Relaxed structures from a DFT study of these cases:
- an O vacancy with added 2 H near the interface of amorphous HfO2 on amorphous InGaZn4O7
- an O vacancy near the interface of amorphous HfO2 on amorphous InGaZn4O7

They can include metastable forms and reference structures, such as a clean host or a free molecule. Learned potentials proposed many of the starting structures, and made any amorphous part.

A periodic cell (Ga11H2Hf40In11O156Zn44, charge +4), relaxed in r2SCAN:
264
Lattice="11 0 0 0 11 0 0 0 26.5684" pbc="T T T"
O 4.428 8.604 0.069
O 10.978 7.133 0.543
O 2.997 6.441 0.597
In 1.498 2.538 0.87
O 6.783 8.973 0.929
O 9.727 9.499 0.888
Zn 0.127 10.824 1.044
Zn 7.346 7.116 1.121
O 1.913 10.007 1.165
O 6.181 5.562 1.319
Zn 2.878 8.372 1.344
Zn 5.894 1.807 1.494
O 1.284 4.499 1.47
O 5.194 10.98 1.535
In 7.995 10.508 1.62
Zn 4.404 5.96 1.947
O 10.849 1.58 2.02
Zn 3.322 0.049 2.098
Zn 10.161 7.897 2.186
O 7.774 1.439 2.326
O 2.615 1.83 2.488
Zn 5.541 9.143 2.509
O 5.346 3.277 2.596
O 8.88 4.117 2.657
Zn 6.909 4.357 2.694
Ga 9.281 2.356 2.773
O 8.413 7.242 2.795
O 4.217 7.807 2.783
Zn 1.435 5.163 3.24
O 3.414 5.431 3.611
O 7.031 9.942 3.607
Zn 0.956 1.812 3.723
O 0.074 6.485 3.662
In 3.695 3.204 3.766
O 10.234 9.149 3.929
O 3.947 10.53 3.968
In 9.028 5.673 4.117
Zn 5.737 0.208 4.385
O 1.681 3.502 4.447
Zn 8.177 8.626 4.427
O 9.916 1.846 4.512
Ga 3.637 7.103 4.478
O 2.16 8.319 4.542
O 7.076 4.833 4.626
Zn 10.078 10.913 4.719
Ga 0.377 7.922 4.786
O 4.984 2.026 5.05
O 1.235 0.271 5.084
Ga 2.696 10.005 5.147
Zn 6.327 3.325 5.457
O 8.228 7.159 5.685
O 5.007 7.364 5.664
Zn 0.978 4.616 5.94
O 9.994 4.9 5.867
Zn 6.481 6.115 6.035
Zn 9.495 3.012 6.098
O 8.876 10.396 6.157
O 2.24 6.006 6.38
O 5.951 10.812 6.4
Ga 1.145 1.3 6.641
O 0.044 7.904 6.591
Zn 5.317 8.955 6.702
Zn 4.633 1.275 6.793
O 7.709 2.365 6.773
O 5.343 4.489 6.889
O 3.229 9.463 6.866
Ga 7.626 0.452 6.962
O 0.374 2.911 6.954
In 9.444 6.504 7.305
O 2.813 1.111 7.419
Zn 3.67 5.24 7.408
Zn 10.131 9.5 7.368
Zn 1.881 7.542 7.618
O 0.187 0.147 7.748
O 7.662 5.414 8
O 6.325 8.286 8.305
In 6.579 3.572 8.393
Ga 2.567 10.397 8.413
O 5.182 1.982 8.567
Zn 0.596 3.844 8.713
O 10.728 5.584 8.726
O 7.617 0.192 8.795
O 3.515 6.832 8.834
O 9.394 8.347 8.807
O 2.563 4.064 8.908
O 1.492 8.964 8.974
Zn 3.261 2.281 9.197
Ga 0.16 0.875 9.441
Zn 4.592 8.343 9.352
In 6.683 6.401 9.517
O 4.153 10.226 9.536
Zn 5.73 0.461 9.621
O 1.966 0.725 9.831
O 10.597 2.549 9.807
In 7.681 9.27 9.792
O 5.342 4.819 10.072
Zn 8.259 1.279 10.449
O 7.334 3.013 10.44
In 3.281 5.441 10.387
Ga 10.239 5.917 10.431
In 10.9 8.925 10.375
O 10.002 10.891 10.447
O 8.382 6.125 10.848
O 6.053 7.947 10.794
O 3.962 1.98 11.146
O 0.459 7.074 11.224
O 6.841 10.983 11.215
Zn 5.507 3.256 11.317
In 3.219 10.909 11.402
Zn 8.377 4.256 11.511
O 8.876 8.834 11.534
Zn 10.742 2.608 11.747
O 10.365 4.521 11.671
O 2.258 4.575 12.049
O 1.48 9.811 11.997
O 3.689 6.748 12.109
Zn 2.142 8.003 12.194
Zn 2.606 2.68 12.336
Zn 9.194 10.581 12.299
Ga 5.154 7.822 12.41
O 4.399 9.494 12.45
O 9.092 1.571 12.479
Zn 8.261 7.307 12.518
Zn 0.624 5.576 12.878
O 0.958 1.785 13.01
Zn 6.047 10.733 12.955
O 5.126 3.899 13.188
O 8.155 4.258 13.479
O 6.461 7 13.453
Zn 3.401 5.2 13.56
O 4.419 0.717 13.69
Zn 0.875 10.865 13.721
O 1.468 7.231 13.822
Ga 8.438 2.494 13.906
O 9.531 6.718 13.896
Zn 6.405 5.065 13.987
O 10.058 9.944 13.957
O 2.888 2.976 14.318
Zn 10.802 8.119 14.319
O 6.98 9.588 14.28
O 6.785 1.812 14.375
Zn 3.864 10.047 14.428
O 0.152 4.525 14.491
Hf 4.764 2.466 14.739
O 4.377 8.206 14.853
Hf 0.986 2.761 15.003
O 2.009 9.814 15.004
H 7.058 1.246 15.192
Hf 9.351 5.215 15.172
O 3.054 5.72 15.402
Hf 8.647 9.994 15.432
O 9.42 2.827 15.456
Hf 6.383 7.833 15.489
O 7.28 5.679 15.638
Hf 2.5 7.654 15.603
O 0.572 0.946 15.669
O 5.062 3.973 16.072
O 8.351 8.163 16.115
O 0.558 7.923 16.214
O 7.725 0.614 16.308
O 4.693 1.141 16.513
O 1.893 3.318 16.727
O 10.103 9.909 16.766
O 5.931 9.319 16.934
Hf 1.173 10.346 16.926
H 3.803 1.069 16.962
O 9.718 5.875 17.015
O 5.391 6.79 17.008
Hf 3.368 4.689 17.156
O 2.865 8.929 17.265
Hf 9.036 2.054 17.373
Hf 6.551 5.053 17.506
Hf 10.093 7.878 17.584
O 7.694 3.436 17.738
Hf 6.084 0.23 17.764
O 2.23 0.765 17.867
O 10.433 3.449 18.058
O 2.914 6.362 18.174
Hf 4.514 8.192 18.182
O 10.504 0.931 18.331
Hf 1.122 2.309 18.492
O 4.936 4.438 18.548
O 7.838 0.751 18.798
O 7.747 6.081 18.797
O 0.378 9.321 18.751
O 8.717 8.784 18.885
O 4.931 10.086 18.978
O 2.439 3.883 19.116
Hf 9.584 5.074 19.137
O 0.132 6.664 19.077
O 5.398 1.645 19.31
Hf 9.524 10.6 19.636
O 5.64 7.558 19.798
Hf 1.824 5.722 20.022
Hf 4.31 3.36 20.151
O 8.752 3.581 20.303
Hf 7.721 7.716 20.3
O 0.862 2.028 20.485
Hf 1.25 8.96 20.498
Hf 4.509 0.082 20.639
Hf 7.317 2.052 20.608
O 0.042 4.655 20.63
O 2.783 7.597 20.557
O 2.542 10.47 20.565
O 9.14 1.159 20.903
O 9.043 6.397 20.932
O 6.02 3.61 21.106
O 0.007 10.473 21.089
O 3.519 1.775 21.242
O 3.541 5.018 21.178
O 8.495 9.552 21.268
O 6.348 0.474 21.443
Hf 10.262 2.788 21.501
Hf 4.737 7.444 21.67
O 4.777 9.518 21.908
Hf 1.725 0.817 21.953
O 0.029 8.056 22.021
O 6.774 8.027 22.144
O 1.4 5.96 22.271
Hf 10.222 5.954 22.509
O 5.76 5.95 22.591
O 7.708 2.53 22.665
Hf 6.692 10.019 22.804
O 10.917 1.209 22.934
O 1.699 3.174 22.882
Hf 9.977 9.946 22.874
O 1.715 9.753 22.99
O 10.288 3.991 23.126
Hf 6.527 4.164 23.067
Hf 2.887 4.651 23.115
O 3.594 7.348 23.335
O 8.285 5.522 23.462
Hf 1.568 7.734 23.473
O 4.605 3.53 23.626
O 8.356 10.948 23.562
O 8.867 8.342 23.779
O 2.43 0.993 23.875
Hf 7.163 7.121 24.127
O 5.77 0.597 24.228
O 10.947 6.763 24.443
Hf 0.546 2.463 24.539
O 6.1 8.902 24.513
Hf 7.753 1.526 24.694
O 2.436 5.713 24.783
O 10.849 9.713 24.754
Hf 4.106 1.925 24.898
Zn 9.171 4.169 24.895
O 7.233 3.603 25.002
O 9.567 2.121 25.075
Hf 1.915 10.43 25.138
O 5.647 6.08 25.198
O 2.164 8.391 25.298
Hf 3.954 7.137 25.43
O 2.429 2.972 25.589
O 0.004 4.148 25.686
Hf 9.88 8.15 25.664
O 3.735 0.084 25.822
O 8.214 7.054 25.92
O 0.832 0.937 26.057
Hf 5.601 10.196 26.092
O 7.345 0.367 26.317
Zn 5.966 4.412 26.308
O 5.188 2.609 26.398
Hf 1.119 5.661 26.401

A periodic cell (Ga11H2Hf40In11O156Zn44, charge +4), relaxed in HSE06:
264
Lattice="11 0 0 0 11 0 0 0 26.5684" pbc="T T T"
O 4.43 8.613 0.013
O 10.98 7.142 0.542
O 2.994 6.445 0.557
In 1.494 2.564 0.85
O 6.778 8.975 0.911
O 9.72 9.507 0.907
Zn 0.109 10.851 1.022
Zn 7.34 7.113 1.11
O 1.908 10.033 1.098
O 6.163 5.565 1.316
Zn 2.865 8.388 1.258
O 1.287 4.518 1.439
Zn 5.896 1.809 1.469
O 5.186 10.985 1.504
In 7.978 10.505 1.601
Zn 4.38 5.976 1.92
O 10.85 1.605 2.004
Zn 3.314 0.075 2.061
Zn 10.157 7.891 2.195
O 7.782 1.428 2.3
O 2.604 1.852 2.459
Zn 5.529 9.174 2.477
O 5.334 3.259 2.595
O 8.86 4.109 2.663
Zn 6.884 4.357 2.691
O 4.189 7.842 2.721
Ga 9.275 2.353 2.757
O 8.412 7.221 2.793
Zn 1.434 5.17 3.215
O 3.41 5.462 3.605
O 7.022 9.938 3.594
Zn 0.949 1.822 3.708
In 3.687 3.206 3.748
O 0.063 6.473 3.68
O 3.928 10.535 3.934
O 10.229 9.133 3.952
In 9.011 5.656 4.114
Zn 5.713 0.2 4.391
O 1.683 3.512 4.421
Ga 3.65 7.161 4.404
Zn 8.167 8.597 4.394
O 9.906 1.84 4.491
O 7.052 4.825 4.615
O 2.148 8.318 4.574
Zn 10.067 10.908 4.724
Ga 0.367 7.903 4.806
O 1.236 0.289 5.078
O 4.949 2.051 5.061
Ga 2.69 10.02 5.13
Zn 6.303 3.336 5.493
O 4.992 7.409 5.609
O 8.195 7.137 5.687
Zn 0.94 4.575 5.927
O 9.954 4.88 5.858
Zn 6.429 6.136 5.965
Zn 9.476 2.987 6.088
O 8.885 10.43 6.181
O 5.955 10.827 6.388
O 2.159 5.93 6.495
Ga 1.142 1.292 6.646
O 10.989 7.868 6.597
Zn 5.295 8.967 6.715
Zn 4.612 1.264 6.797
O 7.691 2.365 6.787
O 3.278 9.56 6.835
O 5.368 4.543 6.925
Ga 7.614 0.458 6.974
O 0.347 2.888 6.956
In 9.408 6.465 7.297
O 2.798 1.139 7.435
Zn 3.654 5.221 7.448
Zn 10.106 9.482 7.371
Zn 1.735 7.393 7.739
O 0.222 0.111 7.752
O 7.715 5.366 8.103
O 6.304 8.258 8.316
In 6.58 3.571 8.414
Ga 2.542 10.374 8.388
O 5.187 1.986 8.571
Zn 0.603 3.851 8.713
O 10.753 5.616 8.723
O 7.599 0.169 8.799
O 9.368 8.345 8.818
O 3.485 6.802 8.885
O 2.567 4.039 8.962
O 1.472 8.934 8.964
Zn 3.258 2.252 9.21
Ga 0.165 0.861 9.434
Zn 4.577 8.31 9.36
In 6.687 6.386 9.543
O 4.138 10.198 9.517
Zn 5.712 0.441 9.61
O 1.964 0.684 9.822
O 10.63 2.534 9.803
In 7.661 9.256 9.797
O 5.35 4.807 10.098
In 3.304 5.412 10.421
Ga 10.229 5.92 10.426
In 10.873 8.922 10.361
O 10.009 10.886 10.447
Zn 8.236 1.259 10.462
O 7.332 3 10.455
O 6.044 7.93 10.801
O 8.385 6.122 10.869
O 3.96 1.922 11.172
O 0.429 7.089 11.22
O 6.83 10.971 11.208
Zn 5.504 3.225 11.332
In 3.204 10.857 11.36
Zn 8.386 4.25 11.514
O 8.863 8.84 11.525
O 10.376 4.515 11.647
Zn 10.745 2.596 11.741
O 1.482 9.802 11.998
O 2.276 4.565 12.071
O 3.684 6.753 12.116
Zn 2.107 7.978 12.187
Zn 9.212 10.571 12.304
Zn 2.626 2.667 12.361
Ga 5.143 7.827 12.421
O 4.408 9.512 12.449
O 9.093 1.568 12.487
Zn 8.27 7.313 12.526
Zn 0.62 5.554 12.879
O 0.963 1.789 13.016
Zn 6.055 10.727 12.956
O 5.136 3.895 13.204
O 8.18 4.259 13.487
O 6.459 7.006 13.455
Zn 3.411 5.19 13.581
Zn 0.882 10.862 13.73
O 4.5 0.709 13.773
O 1.463 7.214 13.826
Ga 8.468 2.5 13.917
O 9.532 6.72 13.913
Zn 6.429 5.067 13.983
O 10.062 9.943 13.966
O 2.902 2.959 14.338
Zn 10.807 8.113 14.339
O 7.011 9.587 14.283
O 6.818 1.865 14.425
Zn 3.876 10.047 14.439
O 0.15 4.515 14.493
Hf 4.783 2.47 14.765
O 4.393 8.2 14.845
Hf 0.992 2.754 15.007
O 2.024 9.8 15.001
H 7.082 1.284 15.219
Hf 9.36 5.219 15.185
O 3.058 5.722 15.419
Hf 8.659 10.002 15.45
O 9.453 2.811 15.463
Hf 6.403 7.842 15.481
O 7.292 5.692 15.639
Hf 2.511 7.655 15.59
O 0.604 0.934 15.666
O 5.074 3.994 16.089
O 8.36 8.177 16.13
O 0.579 7.926 16.225
O 7.742 0.617 16.33
O 4.699 1.178 16.561
O 1.892 3.316 16.73
O 10.128 9.904 16.763
O 5.938 9.34 16.928
Hf 1.191 10.335 16.922
H 3.808 1.088 16.998
O 9.733 5.886 17.021
O 5.414 6.811 17.008
Hf 3.368 4.683 17.17
O 2.888 8.913 17.257
Hf 9.044 2.069 17.388
Hf 6.551 5.069 17.505
Hf 10.112 7.886 17.595
O 7.724 3.476 17.723
Hf 6.098 0.25 17.775
O 2.238 0.757 17.864
O 10.446 3.449 18.066
O 2.907 6.34 18.198
Hf 4.552 8.225 18.166
O 10.503 0.935 18.33
Hf 1.133 2.301 18.486
O 4.944 4.444 18.555
O 7.845 0.78 18.809
O 7.755 6.096 18.798
O 0.4 9.325 18.75
O 8.738 8.799 18.896
O 4.951 10.102 18.98
O 2.457 3.864 19.109
Hf 9.588 5.077 19.136
O 0.135 6.671 19.084
O 5.409 1.652 19.326
Hf 9.53 10.618 19.648
O 5.649 7.577 19.796
Hf 1.835 5.723 20.009
Hf 4.317 3.358 20.15
O 8.763 3.582 20.305
Hf 7.735 7.716 20.291
O 0.877 2.015 20.477
Hf 1.256 8.963 20.502
Hf 4.522 0.088 20.646
Hf 7.325 2.064 20.628
O 0.055 4.65 20.613
O 2.775 7.59 20.58
O 2.558 10.462 20.59
O 9.15 1.173 20.911
O 9.055 6.396 20.924
O 6.025 3.624 21.104
O 0.011 10.47 21.087
O 3.53 1.772 21.247
O 3.52 4.994 21.181
O 8.498 9.564 21.278
O 6.361 0.471 21.436
Hf 10.29 2.796 21.486
Hf 4.747 7.461 21.667
O 4.806 9.521 21.905
Hf 1.731 0.819 21.959
O 0.035 8.054 22.022
O 6.793 8.018 22.133
O 1.391 5.953 22.275
Hf 10.223 5.958 22.503
O 5.748 5.962 22.591
O 7.678 2.53 22.673
Hf 6.732 10.01 22.777
O 10.919 1.203 22.929
O 1.675 3.147 22.857
Hf 10.001 9.951 22.885
O 1.677 9.757 23.001
O 10.282 3.997 23.108
Hf 6.513 4.178 23.064
Hf 2.859 4.626 23.101
O 3.6 7.388 23.329
O 8.283 5.53 23.451
Hf 1.571 7.73 23.467
O 4.59 3.538 23.615
O 8.37 10.95 23.564
O 8.883 8.348 23.781
O 2.429 0.986 23.879
Hf 7.178 7.131 24.125
O 5.775 0.611 24.227
O 10.951 6.77 24.447
Hf 0.534 2.459 24.531
O 6.134 8.916 24.489
Hf 7.747 1.53 24.676
O 2.436 5.728 24.751
O 10.842 9.731 24.78
Hf 4.103 1.927 24.888
Zn 9.166 4.168 24.88
O 7.226 3.608 24.991
O 9.559 2.136 25.066
O 5.659 6.091 25.188
Hf 1.913 10.432 25.155
O 2.152 8.386 25.292
Hf 3.96 7.134 25.397
O 2.422 2.985 25.564
O 0.007 4.156 25.668
Hf 9.885 8.158 25.667
O 3.742 0.092 25.805
O 8.225 7.059 25.916
O 0.831 0.962 26.049
Hf 5.609 10.205 26.062
O 7.345 0.373 26.304
Zn 5.962 4.419 26.295
O 5.175 2.622 26.385
Hf 1.114 5.677 26.366

A periodic cell (Ga11H2Hf40In11O156Zn44, charge +2), relaxed in HSE06:
264
Lattice="11 0 0 0 11 0 0 0 26.5684" pbc="T T T"
O 4.404 8.612 0.049
O 10.951 7.123 0.534
O 2.96 6.469 0.594
In 1.519 2.523 0.842
O 6.779 8.983 0.883
O 9.722 9.507 0.878
Zn 0.161 10.808 1.04
Zn 7.34 7.115 1.1
O 6.17 5.556 1.3
Zn 2.867 8.389 1.337
Zn 5.891 1.807 1.43
O 1.314 4.485 1.446
O 1.879 9.988 1.42
In 7.988 10.524 1.546
O 5.168 10.987 1.495
Zn 4.404 6.006 1.922
O 10.887 1.6 1.997
Zn 3.326 0.066 2.161
Zn 10.178 7.92 2.185
O 7.821 1.444 2.255
O 2.638 1.871 2.474
Zn 5.556 9.185 2.47
O 5.385 3.251 2.588
Ga 9.312 2.362 2.736
O 8.895 4.121 2.671
Zn 6.917 4.372 2.688
O 8.432 7.236 2.775
O 4.247 7.837 2.773
Zn 1.475 5.174 3.21
O 3.454 5.465 3.608
O 7.064 9.959 3.561
Zn 0.988 1.848 3.718
In 3.736 3.225 3.746
O 0.11 6.492 3.663
O 10.276 9.149 3.928
O 3.99 10.548 4.005
In 9.044 5.685 4.116
Zn 5.782 0.21 4.403
O 1.732 3.536 4.431
Zn 8.207 8.632 4.385
O 9.961 1.863 4.473
Ga 3.704 7.142 4.464
O 7.086 4.865 4.613
O 2.208 8.326 4.613
Zn 10.134 10.927 4.703
Ga 0.414 7.923 4.788
O 5.009 2.067 5.043
O 1.287 0.299 5.101
Ga 2.74 10.024 5.181
Zn 6.357 3.359 5.489
O 8.262 7.173 5.668
O 5.055 7.413 5.659
Zn 1.01 4.628 5.938
O 10.017 4.923 5.857
Zn 6.505 6.14 6.047
Zn 9.551 3.024 6.077
O 8.923 10.45 6.131
O 2.263 5.997 6.438
O 6.019 10.845 6.393
O 0.052 7.908 6.583
Ga 1.192 1.306 6.672
Zn 4.669 1.294 6.776
O 7.76 2.415 6.751
Zn 5.354 8.981 6.766
O 0.423 2.927 6.943
O 5.378 4.525 6.901
O 3.323 9.536 6.891
Ga 7.684 0.508 6.953
In 9.454 6.52 7.309
Zn 10.157 9.534 7.346
O 2.859 1.136 7.443
Zn 3.697 5.246 7.484
Zn 1.919 7.536 7.63
O 0.209 0.185 7.762
O 7.658 5.494 8.033
In 6.61 3.639 8.417
O 6.343 8.32 8.381
O 5.267 2.013 8.513
Ga 2.659 10.413 8.476
Zn 0.639 3.853 8.726
O 7.717 0.239 8.764
O 10.665 5.541 8.752
O 9.388 8.363 8.759
O 2.604 4.093 8.934
O 3.534 6.848 8.901
O 1.526 8.985 8.911
Zn 3.33 2.308 9.203
Ga 0.272 0.867 9.476
Zn 4.634 8.333 9.472
Zn 5.773 0.502 9.592
In 6.728 6.429 9.618
O 4.218 10.229 9.6
O 10.713 2.537 9.845
In 7.704 9.316 9.799
O 2.067 0.714 9.864
O 5.372 4.852 10.051
In 10.917 8.876 10.262
Zn 8.283 1.321 10.443
O 7.394 3.083 10.436
In 3.332 5.448 10.443
O 10.145 10.822 10.429
Ga 10.229 5.875 10.471
O 8.395 6.072 10.931
O 6.064 7.948 10.892
O 4.076 2.055 11.054
O 0.471 7.076 11.125
O 6.922 10.957 11.106
Zn 5.587 3.295 11.338
O 8.915 8.827 11.499
In 3.372 10.962 11.515
Zn 8.412 4.221 11.684
O 10.397 4.517 11.74
Zn 10.784 2.593 11.79
O 1.639 9.783 11.948
O 2.295 4.575 12.073
O 3.713 6.842 12.128
Zn 2.073 7.93 12.124
O 9.109 1.554 12.34
Zn 9.395 10.559 12.256
Zn 2.762 2.645 12.395
Zn 8.23 7.37 12.54
Ga 5.159 7.923 12.576
O 4.702 9.71 12.603
Zn 6.368 10.743 12.945
O 1.024 1.803 13.042
Zn 0.626 5.49 12.965
O 5.156 3.961 13.152
O 3.721 0.934 13.485
O 6.49 6.972 13.482
Zn 3.519 5.153 13.577
Zn 1.066 10.802 13.592
O 8.198 4.041 13.664
O 6.559 1.569 13.821
O 1.383 7.171 13.767
Ga 8.286 2.191 13.883
O 9.504 6.693 13.903
O 10.168 9.993 13.943
Zn 6.451 5.024 14.013
Zn 10.74 8.131 14.345
O 7.142 9.513 14.279
O 2.986 3.237 14.384
O 10.995 4.337 14.59
Zn 4.033 10.266 14.626
Hf 4.825 2.247 14.676
O 4.466 8.237 14.761
Hf 1.178 2.816 14.951
O 2.098 9.819 14.974
Hf 9.274 5.26 15.245
O 9.314 1.589 15.3
O 3.094 5.774 15.42
Hf 2.549 7.718 15.42
Hf 8.675 10.179 15.441
H 10.724 0.991 15.521
Hf 6.466 7.797 15.549
O 0.707 0.96 15.688
O 7.267 5.771 15.652
O 4.733 0.723 16.041
O 5.131 3.786 16.042
O 8.417 8.271 16.149
H 8.246 3.703 16.246
O 0.619 7.89 16.17
O 7.496 0.444 16.475
O 10.229 9.927 16.685
O 1.845 3.323 16.782
O 9.727 5.94 17.043
O 5.365 6.607 17.006
O 5.856 9.127 16.997
Hf 1.279 10.21 16.953
Hf 3.372 4.676 17.123
O 2.88 8.795 17.189
Hf 8.708 1.983 17.348
Hf 6.556 4.798 17.444
Hf 10.125 7.918 17.534
Hf 5.82 0.112 17.637
O 1.95 0.707 18.021
O 10.206 3.455 18.005
Hf 4.463 7.984 18.188
O 10.193 0.979 18.299
O 7.287 3.044 18.284
O 2.945 6.272 18.29
Hf 0.905 2.311 18.482
O 4.87 4.357 18.5
O 0.439 9.253 18.687
O 7.684 5.913 18.752
O 7.592 0.529 18.876
O 8.755 8.703 18.908
O 4.734 9.937 18.962
O 2.31 3.838 19.149
O 0.129 6.64 19.115
O 5.128 1.55 19.19
Hf 9.558 5.094 19.158
Hf 9.335 10.615 19.622
O 5.606 7.456 19.816
Hf 1.783 5.689 20.048
Hf 4.174 3.287 20.086
Hf 7.657 7.68 20.266
Hf 7.211 2.074 20.367
O 8.658 3.653 20.383
O 0.642 2.033 20.478
Hf 1.158 8.928 20.497
Hf 4.397 0.047 20.56
O 2.711 7.582 20.608
O 2.426 10.442 20.601
O 10.941 4.662 20.711
O 8.979 1.166 20.855
O 8.977 6.407 20.919
O 10.863 10.422 21.049
O 5.881 3.499 21.085
O 3.377 1.744 21.182
O 3.479 4.963 21.185
O 8.339 9.553 21.255
O 6.209 0.543 21.389
Hf 10.041 2.771 21.563
Hf 4.69 7.429 21.672
Hf 1.605 0.849 21.882
O 4.734 9.492 21.862
O 10.96 7.997 22.022
O 6.719 8.002 22.128
O 1.363 5.928 22.295
Hf 10.178 5.92 22.472
O 7.773 2.566 22.632
O 5.714 5.925 22.604
Hf 6.63 10.045 22.687
O 1.647 3.147 22.883
Hf 9.919 9.9 22.871
O 10.834 1.175 22.954
Hf 6.493 4.117 22.983
O 1.567 9.722 22.962
Hf 2.845 4.609 23.113
O 10.259 3.974 23.19
O 3.552 7.353 23.338
O 8.242 5.517 23.426
Hf 1.517 7.693 23.459
O 8.296 10.921 23.53
O 4.566 3.51 23.609
O 2.432 0.959 23.771
O 8.844 8.307 23.768
Hf 7.115 7.118 24.093
O 5.72 0.635 24.209
Hf 0.471 2.48 24.528
O 10.925 6.744 24.453
O 6.086 8.934 24.458
Hf 7.721 1.524 24.627
O 2.408 5.706 24.786
O 10.78 9.707 24.753
Hf 4.069 1.895 24.854
O 7.156 3.593 24.95
Zn 9.1 4.175 24.894
Hf 1.852 10.44 24.995
O 9.506 2.126 25.104
O 5.603 6.126 25.212
O 2.129 8.421 25.264
Hf 3.904 7.151 25.418
O 2.365 2.949 25.537
Hf 9.847 8.125 25.65
O 10.949 4.142 25.719
O 3.668 0.048 25.766
O 8.188 7.029 25.894
O 0.824 0.908 26.023
Hf 5.562 10.197 26.042
O 7.287 0.39 26.276
Zn 5.905 4.418 26.261
O 5.095 2.625 26.378
Hf 1.084 5.649 26.388
